Relaxed structures: R-3 ZnPdF6(0001) on P63/mmc MoSe2(0001)

4 cells of ZnPdF6(0001) on 9 of MoSe2(0001), with [11-20] along [11-20]; the film is strained by +2.1% and +2.1% in the plane and −1.7% along its normal. The learned potential PET-MAD placed the film on the substrate, for up to three pairs of terminations. DFT then relaxed up to 6 Å on each side of the interface, with the rest of the substrate held and the rest of the film rigid, and the same atoms of each slab alone.

The interface (96 F, 36 Mo, 16 Pd, 72 Se and 16 Zn atoms), relaxed in r2SCAN+rVV10:
236
Lattice="9.9299 0 0 -4.9649 8.5995 0 0 0 56" pbc="T T F"
Se 1.66 0.955 7.214
Se 4.97 0.955 7.214
Se 8.28 0.955 7.214
Se 0.005 3.822 7.214
Se 3.315 3.822 7.214
Se 6.625 3.822 7.214
Se -1.65 6.688 7.214
Se 1.66 6.688 7.214
Se 4.97 6.688 7.214
Mo 0.003 1.91 8.868
Mo 3.313 1.91 8.868
Mo 6.623 1.91 8.868
Mo -1.652 4.777 8.868
Mo 1.658 4.777 8.868
Mo 4.968 4.777 8.868
Mo -3.307 7.643 8.868
Mo 0.003 7.643 8.868
Mo 3.313 7.643 8.868
Se 1.657 0.954 10.518
Se 4.967 0.954 10.518
Se 8.277 0.954 10.518
Se 0.002 3.82 10.518
Se 3.312 3.82 10.518
Se 6.622 3.82 10.518
Se -1.653 6.687 10.518
Se 1.657 6.687 10.518
Se 4.967 6.687 10.518
Se 0 1.911 13.802
Se 3.31 1.911 13.802
Se 6.62 1.911 13.802
Se -1.655 4.777 13.802
Se 1.655 4.777 13.802
Se 4.965 4.777 13.802
Se -3.31 7.644 13.802
Se 0 7.644 13.802
Se 3.31 7.644 13.802
Mo 1.655 0.956 15.462
Mo 4.965 0.956 15.462
Mo 8.275 0.956 15.462
Mo 0 3.822 15.462
Mo 3.31 3.822 15.462
Mo 6.62 3.822 15.462
Mo -1.655 6.689 15.462
Mo 1.655 6.689 15.462
Mo 4.965 6.689 15.462
Se 0 1.911 17.121
Se 3.31 1.911 17.121
Se 6.62 1.911 17.121
Se -1.655 4.777 17.121
Se 1.655 4.777 17.121
Se 4.965 4.777 17.121
Se -3.31 7.644 17.121
Se 0 7.644 17.121
Se 3.31 7.644 17.121
Se 1.655 0.956 20.365
Se 4.965 0.956 20.365
Se 8.275 0.956 20.365
Se 0 3.822 20.365
Se 3.31 3.822 20.365
Se 6.62 3.822 20.365
Se -1.655 6.689 20.365
Se 1.655 6.689 20.365
Se 4.965 6.689 20.365
Mo 0 1.911 22.025
Mo 3.31 1.911 22.025
Mo 6.62 1.911 22.025
Mo -1.655 4.777 22.025
Mo 1.655 4.777 22.025
Mo 4.965 4.777 22.025
Mo -3.31 7.644 22.025
Mo 0 7.644 22.025
Mo 3.31 7.644 22.025
Se 1.655 0.956 23.684
Se 4.965 0.956 23.684
Se 8.275 0.956 23.684
Se 0 3.822 23.684
Se 3.31 3.822 23.684
Se 6.62 3.822 23.684
Se -1.655 6.689 23.684
Se 1.655 6.689 23.684
Se 4.965 6.689 23.684
Se 0.003 1.895 26.879
Se 3.318 1.899 26.884
Se 6.624 1.896 26.884
Se -1.651 4.763 26.875
Se 1.663 4.755 26.873
Se 4.969 4.764 26.881
Se -3.307 7.629 26.882
Se 0.003 7.635 26.877
Se 3.319 7.632 26.88
Mo 1.661 0.943 28.526
Mo 4.971 0.943 28.535
Mo 8.281 0.945 28.533
Mo 0.005 3.807 28.524
Mo 3.318 3.809 28.533
Mo 6.626 3.809 28.526
Mo -1.648 6.671 28.524
Mo 1.66 6.666 28.514
Mo 4.971 6.669 28.531
Se 0.012 1.902 30.186
Se 3.308 1.901 30.193
Se 6.627 1.908 30.195
Se -1.652 4.761 30.18
Se 1.657 4.762 30.181
Se 4.976 4.76 30.196
Se -3.302 7.631 30.182
Se 0.016 7.618 30.174
Se 3.303 7.621 30.173
F 3.853 4.729 32.878
F -3.202 6.169 32.946
F 1.555 0.641 32.993
F 6.545 0.563 32.951
F 4.242 2.055 32.981
F 1.578 3.44 33.029
F 6.664 3.48 32.982
F 1.658 6.17 32.987
F -0.883 7.992 32.96
F 4.13 7.983 32.973
F -0.831 2.054 33.067
F -0.948 4.761 33.068
Zn 2.435 7.701 33.945
Zn -2.545 7.731 33.95
Pd -0.044 0.745 34.116
Pd 4.941 0.738 34.083
Pd 2.402 4.739 34.065
Pd -2.511 4.765 34.09
F 3.277 6.247 35.119
F 3.247 0.616 35.193
F 8.211 0.58 35.212
F 3.205 3.417 35.197
F 5.79 4.936 35.195
F -1.713 6.284 35.174
F -4.192 7.824 35.174
F 0.762 7.816 35.17
F 0.758 2.033 35.302
F 5.769 2.027 35.254
F -1.762 3.451 35.268
F 0.862 4.912 35.283
Zn 2.421 2.043 36.401
Zn 7.384 2.036 36.408
Zn -0.033 6.279 36.381
Zn 4.934 6.267 36.376
F 1.685 0.536 37.507
F 6.65 0.536 37.507
F -0.881 2.101 37.505
F 4.083 2.101 37.505
F 1.525 3.394 37.505
F 6.49 3.394 37.505
F -0.798 4.836 37.507
F 4.167 4.836 37.507
F -3.364 6.4 37.505
F 1.601 6.4 37.505
F -0.957 7.693 37.505
F 4.008 7.693 37.505
Pd -0.052 3.443 38.607
Pd 4.913 3.443 38.607
Pd -2.534 7.743 38.607
Pd 2.431 7.743 38.607
F 3.264 0.485 39.708
F 8.229 0.485 39.708
F 0.697 2.055 39.708
F 5.662 2.055 39.708
F -1.63 3.489 39.706
F 3.335 3.489 39.706
F 0.782 4.785 39.708
F 5.747 4.785 39.708
F -1.785 6.355 39.708
F 3.179 6.355 39.708
F -4.113 7.789 39.706
F 0.852 7.789 39.706
Zn -0.049 0.576 40.842
Zn 4.916 0.576 40.842
Zn -2.532 4.876 40.842
Zn 2.433 4.876 40.842
F 1.601 0.667 41.976
F 6.566 0.667 41.976
F -0.957 1.96 41.976
F 4.008 1.96 41.976
F 1.685 3.402 41.978
F 6.65 3.402 41.978
F -0.881 4.967 41.976
F 4.083 4.967 41.976
F -3.44 6.26 41.976
F 1.525 6.26 41.976
F -0.798 7.702 41.978
F 4.167 7.702 41.978
Pd 2.431 2.01 43.078
Pd 7.396 2.01 43.078
Pd -0.052 6.31 43.078
Pd 4.913 6.31 43.078
F 3.179 0.622 44.179
F 8.144 0.622 44.179
F 0.852 2.056 44.178
F 5.817 2.056 44.178
F -1.701 3.351 44.179
F 3.264 3.351 44.179
F 0.697 4.922 44.179
F 5.662 4.922 44.179
F -1.63 6.356 44.178
F 3.335 6.356 44.178
F -4.183 7.651 44.179
F 0.782 7.651 44.179
Zn -0.04 3.421 45.267
Zn 4.924 3.421 45.267
Zn -2.541 7.769 45.294
Zn 2.424 7.769 45.294
F 1.544 0.52 46.417
F 6.509 0.52 46.417
F -0.817 2.008 46.411
F 4.148 2.008 46.411
F 1.621 3.481 46.391
F 6.586 3.481 46.391
F -0.9 4.855 46.539
F 4.065 4.855 46.539
F -3.372 6.248 46.564
F 1.593 6.248 46.564
F -0.89 7.741 46.557
F 4.075 7.741 46.557
Pd -0.042 0.698 47.587
Pd 4.923 0.698 47.587
Pd -2.542 4.721 47.611
Pd 2.423 4.721 47.611
Zn -0.05 6.364 47.85
Zn 4.915 6.364 47.85
F 0.769 2.005 48.59
F 5.734 2.005 48.59
F -1.797 3.394 48.644
F 3.168 3.394 48.644
F 3.413 0.708 48.665
F 8.378 0.708 48.665
F 0.854 4.804 48.684
F 5.819 4.804 48.684
F -4.266 7.923 48.718
F 0.699 7.923 48.718
F -1.745 6.031 48.773
F 3.22 6.031 48.773

The strained slab of R-3 ZnPdF6(0001) alone (96 F, 16 Pd and 16 Zn atoms), relaxed in r2SCAN+rVV10:
128
Lattice="9.9299 0 0 -4.9649 8.5995 0 0 0 30.24" pbc="T T F"
F -3.273 6.093 7.242
F 1.692 6.093 7.242
F -0.833 8.025 7.199
F 4.132 8.025 7.199
F 1.537 0.65 7.306
F 6.502 0.65 7.305
F -1.02 4.707 7.306
F 3.945 4.707 7.306
F -0.785 2.062 7.356
F 4.18 2.062 7.356
F 1.639 3.391 7.407
F 6.604 3.391 7.407
Zn -2.534 7.662 8.08
Zn 2.431 7.662 8.08
Pd -0.035 0.723 8.369
Pd 4.93 0.723 8.369
Pd -2.528 4.728 8.387
Pd 2.437 4.728 8.387
F 3.292 0.585 9.431
F 8.257 0.585 9.431
F -1.688 6.303 9.397
F 3.277 6.303 9.397
F -4.165 7.796 9.4
F 0.799 7.796 9.4
F 0.758 1.959 9.591
F 5.723 1.959 9.59
F -1.737 3.438 9.572
F 3.228 3.438 9.572
F 0.848 4.898 9.558
F 5.813 4.898 9.558
Zn -0.03 6.268 10.624
Zn 4.935 6.268 10.624
Zn 2.433 2.025 10.669
Zn 7.398 2.025 10.669
F 1.695 0.526 11.782
F 6.66 0.526 11.782
F -0.871 2.091 11.78
F 4.094 2.091 11.78
F 1.536 3.384 11.78
F 6.5 3.384 11.78
F -0.787 4.826 11.782
F 4.177 4.826 11.782
F -3.354 6.391 11.78
F 1.611 6.391 11.78
F -0.947 7.684 11.78
F 4.018 7.684 11.78
Pd -0.041 3.434 12.882
Pd 4.924 3.434 12.882
Pd -2.524 7.733 12.882
Pd 2.441 7.733 12.882
F 3.274 0.475 13.983
F 8.239 0.475 13.983
F 0.707 2.046 13.983
F 5.672 2.046 13.983
F -1.62 3.48 13.982
F 3.345 3.48 13.982
F 0.792 4.775 13.983
F 5.757 4.775 13.983
F -1.775 6.345 13.983
F 3.19 6.345 13.983
F -4.102 7.779 13.982
F 0.863 7.779 13.982
Zn -0.039 0.567 15.117
Zn 4.926 0.567 15.117
Zn -2.522 4.866 15.117
Zn 2.443 4.866 15.117
F 1.611 0.658 16.252
F 6.576 0.658 16.252
F -0.947 1.951 16.251
F 4.018 1.951 16.251
F 1.695 3.393 16.253
F 6.66 3.393 16.253
F -0.871 4.957 16.252
F 4.094 4.957 16.252
F -3.429 6.25 16.251
F 1.536 6.25 16.251
F -0.787 7.692 16.253
F 4.177 7.692 16.253
Pd 2.441 2 17.353
Pd 7.406 2 17.353
Pd -0.041 6.3 17.353
Pd 4.924 6.3 17.353
F 3.19 0.612 18.454
F 8.155 0.612 18.454
F 0.862 2.046 18.453
F 5.827 2.046 18.453
F -1.691 3.342 18.454
F 3.274 3.342 18.454
F 0.707 4.912 18.454
F 5.672 4.912 18.454
F -1.62 6.346 18.453
F 3.345 6.346 18.453
F -4.173 7.642 18.454
F 0.792 7.642 18.454
Zn -0.03 3.412 19.542
Zn 4.935 3.412 19.542
Zn -2.531 7.759 19.569
Zn 2.434 7.759 19.569
F 1.554 0.51 20.692
F 6.519 0.51 20.692
F -0.807 1.998 20.686
F 4.158 1.998 20.686
F 1.631 3.472 20.666
F 6.596 3.472 20.666
F -0.89 4.846 20.814
F 4.075 4.846 20.814
F -3.362 6.239 20.839
F 1.603 6.239 20.839
F -0.88 7.732 20.832
F 4.085 7.732 20.832
Pd -0.032 0.689 21.862
Pd 4.933 0.689 21.862
Pd -2.532 4.712 21.886
Pd 2.433 4.712 21.886
Zn -0.04 6.354 22.125
Zn 4.925 6.354 22.125
F 3.423 0.698 22.94
F 8.388 0.698 22.94
F 0.779 1.996 22.866
F 5.744 1.996 22.866
F -1.787 3.384 22.919
F 3.178 3.384 22.919
F 0.864 4.794 22.959
F 5.829 4.794 22.959
F -1.735 6.022 23.048
F 3.23 6.022 23.048
F -4.256 7.914 22.994
F 0.709 7.914 22.994
